Relaxed structures from a DFT study of interstitial H at the Si core of the Frank partial of vacancy type in SiC (P63mc)

They can include metastable forms and reference structures, such as a clean host or a free molecule. Learned potentials proposed many of the starting structures, and made any amorphous part.

The defect in the perfect supercell (C384HSi384, charge -3), relaxed in r2SCAN:
769
Lattice="15.992 -20.1532 0 15.992 20.1532 0 0 0 12.3107" pbc="T T T"
C 15.998 -18.256 0
Si 17.77 -17.632 0.001
C 17.769 -15.737 0.005
Si 15.991 -15.115 0.004
C 10.661 -13.226 0.002
C 15.992 -13.226 0.002
C 21.322 -13.228 0.002
Si 14.215 -12.596 0.001
Si 19.546 -12.596 0.001
C 10.661 -8.189 0
C 15.992 -8.189 0.001
C 21.323 -8.19 0.001
Si 7.106 -7.558 0.001
Si 12.438 -7.558 0.001
Si 17.769 -7.558 0.002
Si 23.101 -7.558 0.002
C 7.105 -5.664 0.005
C 12.435 -5.664 0.006
C 17.766 -5.664 0.006
C 23.097 -5.665 0.004
Si 26.64 -5.051 0.003
Si 5.327 -5.039 0.004
Si 10.659 -5.04 0.005
Si 15.99 -5.04 0.005
Si 21.323 -5.039 0.004
C 5.329 -3.151 0.001
C 10.661 -3.151 0.001
C 15.991 -3.151 0.002
C 21.32 -3.151 0.003
C 26.593 -3.198 0.002
Si 3.549 -2.521 0
Si 8.884 -2.52 0
Si 14.215 -2.52 0.001
Si 19.547 -2.521 0.002
Si 24.866 -2.533 0.002
H 28.431 -1.926 -0.001
C 24.874 -0.63 0
C 30.226 -0.597 -0.001
Si 0.006 0.004 -0.001
Si 21.325 -0.003 -0.001
Si 26.655 0.005 -0.001
C 5.331 1.887 0
C 10.661 1.886 0
C 15.992 1.886 0.001
C 21.323 1.887 0.002
C 26.65 1.897 0.001
Si 7.106 2.517 0.001
Si 12.438 2.517 0.002
Si 17.769 2.517 0.002
Si 23.101 2.517 0.002
Si 28.43 2.52 0.001
C 7.105 4.412 0.005
C 12.435 4.411 0.006
C 17.766 4.412 0.006
C 23.097 4.413 0.005
C 28.428 4.417 0.004
Si 5.328 5.036 0.004
Si 10.659 5.036 0.005
Si 15.99 5.036 0.005
Si 21.321 5.036 0.005
Si 26.651 5.038 0.004
C 10.661 6.923 0.002
C 15.992 6.924 0.002
C 21.322 6.925 0.002
Si 8.884 7.556 0.001
Si 14.215 7.555 0.001
Si 19.546 7.556 0.001
Si 24.876 7.557 0.001
C 10.661 11.96 0.001
C 15.994 11.956 0
C 21.322 11.964 0
Si 12.438 12.596 0.001
Si 17.766 12.598 0
C 12.437 14.485 0.003
C 17.764 14.491 0.004
Si 15.981 15.13 0.003
C 15.963 17.013 0
Si 14.102 17.658 0
Si 27.597 -2.497 1.446
Si 15.104 -17.633 1.539
C 15.102 -15.737 1.544
Si 13.325 -15.115 1.543
Si 18.656 -15.116 1.543
C 13.326 -13.226 1.541
C 18.657 -13.227 1.541
Si 11.55 -12.596 1.54
Si 16.881 -12.596 1.54
C 11.552 -10.701 1.536
C 16.883 -10.701 1.536
C 22.213 -10.704 1.536
Si 7.997 -10.077 1.536
Si 13.329 -10.077 1.536
Si 18.66 -10.077 1.537
C 7.996 -8.189 1.539
C 13.327 -8.189 1.539
C 18.658 -8.189 1.54
C 23.987 -8.193 1.54
Si 9.772 -7.558 1.54
Si 15.104 -7.558 1.54
Si 20.435 -7.558 1.541
Si 25.765 -7.561 1.543
C 9.77 -5.664 1.544
C 15.101 -5.664 1.545
C 20.432 -5.664 1.544
C 25.76 -5.675 1.548
Si 7.993 -5.04 1.543
Si 13.324 -5.04 1.544
Si 18.656 -5.04 1.544
Si 23.989 -5.039 1.544
C 7.995 -3.151 1.54
C 13.326 -3.151 1.541
C 18.656 -3.151 1.542
C 23.978 -3.152 1.546
C 2.661 -3.15 1.538
Si 6.217 -2.52 1.538
Si 11.55 -2.52 1.539
Si 16.881 -2.52 1.54
Si 22.21 -2.521 1.544
C 0.893 -0.624 1.538
C 6.221 -0.626 1.535
C 11.552 -0.626 1.535
C 16.882 -0.626 1.536
C 22.21 -0.626 1.538
Si 2.665 -0.003 1.537
Si 7.997 -0.002 1.536
Si 13.329 -0.002 1.536
Si 18.659 -0.002 1.537
Si 23.991 -0.005 1.538
Si 29.319 0.005 1.537
C 2.666 1.888 1.539
C 7.996 1.887 1.539
C 13.327 1.886 1.539
C 18.657 1.887 1.54
C 23.988 1.888 1.54
C 29.32 1.897 1.542
Si 4.441 2.517 1.54
Si 9.772 2.517 1.54
Si 15.103 2.517 1.541
Si 20.435 2.517 1.541
Si 25.765 2.52 1.542
C 4.44 4.413 1.544
C 9.77 4.412 1.544
C 15.101 4.411 1.545
C 20.432 4.412 1.544
C 25.762 4.417 1.544
Si 7.993 5.036 1.544
Si 13.324 5.036 1.544
Si 18.656 5.036 1.544
Si 23.986 5.037 1.543
C 7.995 6.924 1.541
C 13.326 6.923 1.541
C 18.657 6.924 1.541
C 23.987 6.927 1.541
Si 6.219 7.556 1.54
Si 11.55 7.555 1.54
Si 16.881 7.555 1.54
Si 22.211 7.557 1.54
C 11.552 9.448 1.537
C 16.883 9.448 1.537
C 22.213 9.451 1.536
Si 7.997 10.075 1.537
Si 13.328 10.075 1.537
Si 18.658 10.076 1.536
C 13.327 11.959 1.54
C 18.657 11.963 1.538
Si 15.106 12.592 1.538
Si 20.432 12.596 1.539
C 15.108 14.477 1.542
C 20.431 14.489 1.543
Si 18.652 15.116 1.54
Si 16.864 17.631 1.527
C 29.348 -3.199 1.591
C 27.534 -0.597 1.554
Si 13.331 15.102 1.552
C 15.992 -18.265 3.078
Si 17.767 -17.636 3.078
C 17.767 -15.74 3.082
Si 15.99 -15.116 3.082
C 10.661 -13.225 3.08
C 15.992 -13.226 3.08
C 21.322 -13.228 3.08
Si 14.215 -12.596 3.079
Si 19.546 -12.596 3.079
C 8.887 -10.701 3.074
C 14.218 -10.701 3.075
C 19.548 -10.702 3.075
Si 10.663 -10.077 3.075
Si 15.994 -10.077 3.075
Si 21.325 -10.077 3.076
C 10.661 -8.189 3.078
C 15.992 -8.189 3.079
C 21.323 -8.19 3.079
Si 7.106 -7.558 3.078
Si 12.438 -7.558 3.079
Si 17.769 -7.558 3.079
Si 23.1 -7.558 3.079
C 7.105 -5.664 3.082
C 12.435 -5.664 3.083
C 17.766 -5.664 3.083
C 23.096 -5.665 3.083
Si 5.327 -5.039 3.081
Si 10.659 -5.04 3.082
Si 15.99 -5.04 3.083
Si 21.322 -5.039 3.083
Si 26.657 -5.023 3.074
C 5.33 -3.151 3.078
C 10.661 -3.151 3.079
C 15.991 -3.151 3.08
C 21.319 -3.151 3.083
C 26.667 -3.14 3.056
Si 3.55 -2.521 3.075
Si 8.884 -2.52 3.078
Si 14.215 -2.52 3.079
Si 19.546 -2.52 3.081
Si 24.895 -2.523 3.073
C 3.557 -0.625 3.075
C 8.887 -0.626 3.074
C 14.217 -0.626 3.074
C 19.546 -0.626 3.076
C 24.875 -0.624 3.078
C 30.21 -0.63 3.079
Si 5.331 -0.002 3.075
Si 10.663 -0.002 3.075
Si 15.994 -0.002 3.075
Si 21.325 -0.003 3.077
Si 26.652 0.004 3.082
C 5.331 1.887 3.078
C 10.661 1.886 3.078
C 15.992 1.886 3.079
C 21.322 1.887 3.079
C 26.65 1.897 3.084
Si 7.107 2.517 3.079
Si 12.438 2.517 3.079
Si 17.769 2.517 3.08
Si 23.1 2.517 3.08
Si 28.429 2.52 3.08
C 7.105 4.412 3.083
C 12.435 4.411 3.083
C 17.766 4.412 3.083
C 23.097 4.413 3.083
C 28.427 4.417 3.083
Si 5.329 5.037 3.082
Si 10.659 5.036 3.083
Si 15.99 5.036 3.083
Si 21.321 5.037 3.083
Si 26.651 5.038 3.083
C 10.661 6.924 3.08
C 15.992 6.924 3.08
C 21.322 6.926 3.079
Si 8.884 7.556 3.079
Si 14.215 7.555 3.079
Si 19.546 7.556 3.079
Si 24.876 7.557 3.079
C 8.886 9.448 3.075
C 14.217 9.448 3.075
C 19.548 9.45 3.075
Si 10.663 10.073 3.077
Si 15.994 10.074 3.076
Si 21.324 10.076 3.075
C 10.661 11.956 3.08
C 15.993 11.96 3.079
C 21.323 11.964 3.077
Si 12.436 12.592 3.08
Si 17.768 12.595 3.078
C 12.434 14.477 3.086
C 17.769 14.488 3.082
Si 15.99 15.114 3.079
C 16.001 17.001 3.084
Si 14.22 17.62 3.087
Si 15.991 20.148 3.075
Si 15.102 -17.637 4.617
C 15.101 -15.74 4.621
Si 13.324 -15.116 4.621
Si 18.655 -15.117 4.621
C 13.326 -13.226 4.619
C 18.657 -13.227 4.618
Si 11.55 -12.595 4.617
Si 16.881 -12.596 4.618
C 11.552 -10.701 4.613
C 16.883 -10.702 4.614
C 22.214 -10.703 4.614
Si 7.998 -10.077 4.614
Si 13.329 -10.077 4.614
Si 18.66 -10.077 4.614
C 7.996 -8.189 4.616
C 13.327 -8.189 4.617
C 18.657 -8.189 4.618
C 23.989 -8.19 4.618
Si 9.772 -7.558 4.617
Si 15.103 -7.558 4.618
Si 20.435 -7.558 4.619
Si 25.767 -7.555 4.617
C 9.77 -5.664 4.622
C 15.101 -5.664 4.622
C 20.431 -5.664 4.622
C 25.765 -5.662 4.618
Si 7.994 -5.04 4.62
Si 13.324 -5.04 4.622
Si 18.656 -5.04 4.622
Si 23.991 -5.037 4.62
C 2.669 -3.151 4.619
C 7.996 -3.151 4.617
C 13.326 -3.151 4.618
C 18.656 -3.151 4.62
C 29.319 -3.152 4.625
C 23.991 -3.15 4.617
Si 6.219 -2.52 4.616
Si 11.55 -2.52 4.617
Si 16.881 -2.52 4.619
Si 22.216 -2.521 4.618
Si 27.539 -2.523 4.602
C 0.892 -0.626 4.615
C 6.222 -0.626 4.613
C 11.552 -0.626 4.613
C 16.882 -0.626 4.614
C 22.211 -0.626 4.616
C 27.543 -0.623 4.617
Si 2.666 -0.003 4.614
Si 7.998 -0.002 4.614
Si 13.329 -0.002 4.614
Si 18.659 -0.002 4.615
Si 23.991 -0.004 4.616
Si 29.32 -0.005 4.614
C 2.666 1.887 4.617
C 7.996 1.887 4.617
C 13.327 1.886 4.617
C 18.657 1.887 4.618
C 23.987 1.888 4.619
C 29.318 1.888 4.617
Si 4.441 2.517 4.617
Si 9.772 2.517 4.617
Si 15.103 2.517 4.618
Si 20.434 2.517 4.619
Si 25.764 2.521 4.62
C 4.44 4.412 4.622
C 9.77 4.412 4.622
C 15.101 4.411 4.622
C 20.431 4.412 4.622
C 25.761 4.417 4.623
Si 7.993 5.036 4.621
Si 13.324 5.036 4.622
Si 18.655 5.036 4.622
Si 23.985 5.038 4.621
C 7.995 6.924 4.619
C 13.326 6.923 4.619
C 18.657 6.925 4.618
C 23.987 6.927 4.618
Si 6.219 7.557 4.618
Si 11.55 7.555 4.618
Si 16.881 7.555 4.618
Si 22.211 7.557 4.617
C 11.552 9.448 4.615
C 16.883 9.449 4.614
C 22.213 9.451 4.613
Si 7.999 10.076 4.615
Si 13.329 10.074 4.615
Si 18.659 10.075 4.614
C 13.327 11.959 4.618
C 18.658 11.963 4.616
Si 15.103 12.595 4.617
Si 20.433 12.595 4.617
C 15.102 14.488 4.62
C 20.433 14.489 4.621
Si 13.322 15.114 4.619
Si 18.655 15.114 4.619
Si 16.883 17.631 4.617
C 15.992 -18.266 6.155
Si 17.767 -17.636 6.156
C 17.767 -15.74 6.16
Si 15.989 -15.117 6.159
C 10.661 -13.225 6.157
C 15.992 -13.227 6.157
C 21.322 -13.228 6.157
Si 14.215 -12.596 6.156
Si 19.546 -12.596 6.156
C 8.887 -10.701 6.152
C 14.218 -10.701 6.152
C 19.548 -10.702 6.152
Si 10.663 -10.077 6.153
Si 15.994 -10.077 6.153
Si 21.325 -10.077 6.153
C 10.661 -8.189 6.155
C 15.992 -8.189 6.156
C 21.323 -8.189 6.156
Si 7.107 -7.558 6.156
Si 12.438 -7.558 6.157
Si 17.769 -7.558 6.157
Si 23.101 -7.557 6.157
C 7.106 -5.664 6.16
C 12.435 -5.664 6.161
C 17.766 -5.664 6.161
C 23.099 -5.663 6.16
Si 5.329 -5.04 6.159
Si 10.659 -5.04 6.16
Si 15.99 -5.04 6.16
Si 21.323 -5.039 6.16
Si 26.652 -5.035 6.159
C 5.333 -3.151 6.156
C 10.661 -3.151 6.157
C 15.991 -3.151 6.158
C 21.323 -3.151 6.158
C 26.656 -3.149 6.157
Si 3.556 -2.521 6.155
Si 8.884 -2.52 6.155
Si 14.215 -2.52 6.156
Si 19.548 -2.521 6.157
Si 24.881 -2.522 6.157
C 3.557 -0.626 6.152
C 8.887 -0.626 6.152
C 14.217 -0.626 6.152
C 19.547 -0.626 6.153
C 24.878 -0.625 6.155
C 30.209 -0.625 6.154
Si 0 -0.004 6.154
Si 5.332 -0.002 6.153
Si 10.663 -0.002 6.152
Si 15.994 -0.002 6.153
Si 21.325 -0.003 6.154
Si 26.657 -0.005 6.155
C 5.331 1.887 6.155
C 10.662 1.886 6.156
C 15.992 1.886 6.156
C 21.322 1.887 6.157
C 26.652 1.889 6.156
Si 7.107 2.517 6.156
Si 12.438 2.517 6.157
Si 17.769 2.517 6.157
Si 23.099 2.517 6.157
Si 28.43 2.517 6.157
C 7.105 4.412 6.161
C 12.435 4.411 6.161
C 17.766 4.412 6.161
C 23.096 4.414 6.16
C 28.428 4.414 6.16
Si 5.328 5.037 6.16
Si 10.659 5.036 6.16
Si 15.99 5.036 6.16
Si 21.32 5.037 6.16
Si 26.651 5.039 6.16
C 10.661 6.924 6.157
C 15.992 6.923 6.157
C 21.322 6.926 6.157
Si 8.885 7.556 6.156
Si 14.215 7.555 6.157
Si 19.546 7.556 6.156
Si 24.876 7.557 6.156
C 8.887 9.45 6.153
C 14.218 9.448 6.153
C 19.548 9.45 6.152
Si 10.663 10.076 6.153
Si 15.994 10.075 6.153
Si 21.324 10.076 6.153
C 10.661 11.963 6.156
C 15.992 11.962 6.155
C 21.323 11.964 6.155
Si 12.438 12.595 6.156
Si 17.768 12.595 6.156
C 12.437 14.487 6.158
C 17.768 14.489 6.159
Si 15.989 15.115 6.158
C 15.994 17.002 6.156
Si 14.211 17.631 6.156
Si 15.102 -17.637 7.696
C 15.101 -15.74 7.699
Si 13.324 -15.116 7.698
Si 18.655 -15.117 7.698
C 13.326 -13.226 7.695
C 18.657 -13.228 7.696
Si 11.55 -12.596 7.695
Si 16.881 -12.596 7.695
C 11.552 -10.701 7.691
C 16.883 -10.702 7.691
C 22.213 -10.703 7.691
Si 7.997 -10.077 7.691
Si 13.329 -10.077 7.692
Si 18.66 -10.077 7.692
C 7.996 -8.189 7.694
C 13.327 -8.189 7.695
C 18.658 -8.189 7.695
C 23.989 -8.19 7.695
Si 9.772 -7.558 7.695
Si 15.103 -7.558 7.696
Si 20.435 -7.558 7.696
Si 25.767 -7.555 7.697
C 9.77 -5.664 7.7
C 15.101 -5.664 7.7
C 20.431 -5.664 7.699
C 25.765 -5.662 7.7
Si 7.994 -5.04 7.699
Si 13.324 -5.04 7.699
Si 18.656 -5.04 7.699
Si 23.991 -5.037 7.699
C 2.669 -3.151 7.693
C 7.996 -3.151 7.695
C 13.326 -3.151 7.696
C 18.656 -3.151 7.696
C 29.32 -3.152 7.688
C 23.991 -3.15 7.699
Si 6.219 -2.52 7.695
Si 11.55 -2.52 7.695
Si 16.881 -2.52 7.695
Si 22.216 -2.521 7.697
Si 27.539 -2.523 7.711
C 0.892 -0.626 7.692
C 6.222 -0.626 7.691
C 11.552 -0.626 7.691
C 16.882 -0.626 7.691
C 22.211 -0.626 7.692
C 27.543 -0.624 7.692
Si 2.666 -0.003 7.692
Si 7.998 -0.002 7.691
Si 13.329 -0.002 7.692
Si 18.659 -0.002 7.693
Si 23.991 -0.004 7.694
Si 29.32 -0.006 7.695
C 2.666 1.887 7.694
C 7.996 1.887 7.694
C 13.327 1.886 7.695
C 18.657 1.887 7.695
C 23.987 1.888 7.695
C 29.318 1.888 7.695
Si 4.441 2.517 7.695
Si 9.772 2.517 7.695
Si 15.103 2.517 7.696
Si 20.434 2.517 7.696
Si 25.764 2.521 7.694
C 4.44 4.412 7.699
C 9.77 4.412 7.7
C 15.101 4.411 7.7
C 20.431 4.412 7.7
C 25.761 4.417 7.697
Si 7.993 5.036 7.699
Si 13.324 5.036 7.699
Si 18.655 5.036 7.699
Si 23.985 5.038 7.698
C 7.995 6.924 7.696
C 13.326 6.923 7.696
C 18.657 6.925 7.696
C 23.987 6.927 7.696
Si 6.219 7.557 7.695
Si 11.55 7.555 7.695
Si 16.881 7.556 7.695
Si 22.211 7.557 7.695
C 11.552 9.448 7.691
C 16.883 9.449 7.691
C 22.213 9.451 7.691
Si 7.999 10.076 7.692
Si 13.329 10.074 7.692
Si 18.659 10.075 7.691
C 13.327 11.959 7.693
C 18.658 11.963 7.693
Si 15.103 12.595 7.695
Si 20.433 12.595 7.695
C 15.102 14.488 7.697
C 20.433 14.489 7.698
Si 13.322 15.114 7.698
Si 18.655 15.114 7.697
Si 16.883 17.632 7.695
C 15.992 -18.265 9.233
Si 17.767 -17.636 9.234
C 17.767 -15.74 9.238
Si 15.99 -15.116 9.237
C 10.661 -13.225 9.235
C 15.992 -13.226 9.234
C 21.322 -13.228 9.235
Si 14.215 -12.596 9.234
Si 19.546 -12.596 9.234
C 8.886 -10.701 9.23
C 14.218 -10.701 9.23
C 19.548 -10.702 9.23
Si 10.663 -10.077 9.23
Si 15.994 -10.077 9.23
Si 21.325 -10.078 9.231
C 10.661 -8.189 9.233
C 15.992 -8.189 9.234
C 21.323 -8.19 9.234
Si 7.106 -7.558 9.234
Si 12.438 -7.558 9.234
Si 17.769 -7.558 9.235
Si 23.1 -7.558 9.234
C 7.105 -5.664 9.238
C 12.435 -5.664 9.239
C 17.766 -5.664 9.239
C 23.096 -5.665 9.236
Si 5.327 -5.039 9.237
Si 10.659 -5.04 9.238
Si 15.99 -5.04 9.238
Si 21.322 -5.039 9.237
Si 26.657 -5.023 9.243
C 5.33 -3.151 9.234
C 10.661 -3.151 9.235
C 15.991 -3.151 9.235
C 21.319 -3.151 9.234
Si 3.55 -2.521 9.235
Si 8.884 -2.52 9.233
Si 14.215 -2.52 9.234
Si 19.546 -2.52 9.234
Si 24.896 -2.523 9.242
C 3.557 -0.625 9.23
C 8.887 -0.626 9.229
C 14.217 -0.626 9.23
C 19.546 -0.626 9.231
C 24.875 -0.624 9.231
C 30.21 -0.63 9.23
Si 5.331 -0.002 9.23
Si 10.663 -0.002 9.23
Si 15.994 -0.002 9.231
Si 21.325 -0.003 9.232
Si 26.652 0.004 9.228
C 5.331 1.887 9.233
C 10.661 1.886 9.233
C 15.992 1.886 9.234
C 21.322 1.887 9.234
C 26.65 1.897 9.229
Si 7.107 2.517 9.234
Si 12.438 2.517 9.234
Si 17.769 2.517 9.235
Si 23.1 2.517 9.235
Si 28.429 2.52 9.233
C 7.105 4.412 9.238
C 12.435 4.411 9.239
C 17.766 4.412 9.239
C 23.097 4.413 9.238
C 28.428 4.417 9.236
Si 5.329 5.037 9.237
Si 10.659 5.036 9.238
Si 15.99 5.036 9.238
Si 21.321 5.037 9.238
Si 26.651 5.038 9.236
C 10.661 6.924 9.235
C 15.992 6.924 9.235
C 21.322 6.926 9.235
Si 8.884 7.556 9.234
Si 14.215 7.555 9.234
Si 19.546 7.556 9.234
Si 24.876 7.557 9.234
C 8.886 9.448 9.23
C 14.217 9.448 9.23
C 19.548 9.45 9.23
Si 10.663 10.073 9.231
Si 15.994 10.074 9.23
Si 21.324 10.076 9.23
C 10.661 11.956 9.232
C 15.993 11.96 9.232
C 21.323 11.964 9.233
Si 12.436 12.592 9.232
Si 17.768 12.595 9.233
C 12.434 14.477 9.231
C 17.769 14.488 9.236
Si 15.99 15.114 9.238
C 16.002 17.001 9.228
Si 14.22 17.62 9.225
Si 15.991 20.148 9.233
C 26.668 -3.14 9.259
C 29.349 -3.2 10.721
Si 15.104 -17.633 10.773
C 15.102 -15.736 10.776
Si 13.325 -15.115 10.776
Si 18.656 -15.116 10.776
C 13.326 -13.225 10.773
C 18.657 -13.227 10.773
Si 11.55 -12.596 10.773
Si 16.881 -12.596 10.773
C 11.552 -10.701 10.769
C 16.883 -10.701 10.769
C 22.213 -10.704 10.769
Si 7.997 -10.077 10.769
Si 13.329 -10.077 10.769
Si 18.66 -10.077 10.77
C 7.996 -8.189 10.772
C 13.327 -8.189 10.772
C 18.658 -8.189 10.773
C 23.987 -8.193 10.772
Si 9.772 -7.558 10.773
Si 15.103 -7.558 10.774
Si 20.435 -7.558 10.774
Si 25.765 -7.561 10.77
C 9.77 -5.664 10.777
C 15.101 -5.664 10.778
C 20.432 -5.664 10.777
C 25.76 -5.675 10.77
Si 7.993 -5.04 10.776
Si 13.324 -5.04 10.777
Si 18.656 -5.04 10.777
Si 23.989 -5.039 10.774
C 7.995 -3.151 10.773
C 13.326 -3.151 10.774
C 18.656 -3.151 10.774
C 23.978 -3.152 10.769
C 2.661 -3.15 10.773
Si 6.217 -2.52 10.772
Si 11.55 -2.52 10.773
Si 16.881 -2.52 10.773
Si 22.211 -2.521 10.771
C 0.893 -0.624 10.769
C 6.222 -0.626 10.768
C 11.552 -0.626 10.768
C 16.882 -0.626 10.769
C 22.211 -0.626 10.77
C 27.534 -0.597 10.756
Si 2.665 -0.003 10.769
Si 7.997 -0.002 10.769
Si 13.329 -0.002 10.769
Si 18.66 -0.002 10.77
Si 23.992 -0.005 10.772
Si 29.319 0.005 10.772
C 2.666 1.888 10.771
C 7.996 1.887 10.772
C 13.327 1.886 10.773
C 18.657 1.887 10.773
C 23.988 1.888 10.773
C 29.32 1.897 10.77
Si 4.441 2.517 10.772
Si 9.772 2.517 10.773
Si 15.104 2.517 10.774
Si 20.435 2.517 10.774
Si 25.765 2.52 10.772
C 4.44 4.413 10.777
C 9.77 4.412 10.777
C 15.101 4.411 10.778
C 20.432 4.412 10.777
C 25.762 4.417 10.776
Si 7.993 5.036 10.776
Si 13.324 5.036 10.777
Si 18.655 5.036 10.777
Si 23.986 5.037 10.776
C 7.995 6.924 10.774
C 13.326 6.923 10.774
C 18.657 6.924 10.774
C 23.987 6.927 10.774
Si 6.219 7.556 10.773
Si 11.55 7.555 10.773
Si 16.881 7.555 10.773
Si 22.211 7.557 10.773
C 11.552 9.448 10.769
C 16.883 9.448 10.769
C 22.213 9.451 10.769
Si 7.997 10.075 10.77
Si 13.328 10.075 10.77
Si 18.658 10.076 10.77
C 13.328 11.959 10.771
C 18.657 11.963 10.772
Si 15.106 12.591 10.773
Si 20.432 12.596 10.772
C 15.109 14.477 10.775
C 20.431 14.49 10.776
Si 13.331 15.101 10.764
Si 18.652 15.116 10.777
Si 16.864 17.63 10.784
Si 27.598 -2.496 10.869
C 8.886 -10.701 12.307
C 14.217 -10.701 12.307
C 19.548 -10.702 12.308
Si 10.663 -10.077 12.308
Si 15.994 -10.077 12.308
Si 21.325 -10.078 12.309
C 3.556 -0.626 12.308
C 8.887 -0.626 12.307
C 14.217 -0.626 12.307
C 19.547 -0.626 12.309
Si 5.33 -0.002 12.308
Si 10.663 -0.002 12.308
Si 15.994 -0.002 12.309
C 8.886 9.449 12.308
C 14.217 9.447 12.308
C 19.548 9.45 12.308
Si 10.663 10.075 12.309
Si 15.994 10.073 12.309
Si 21.324 10.076 12.308
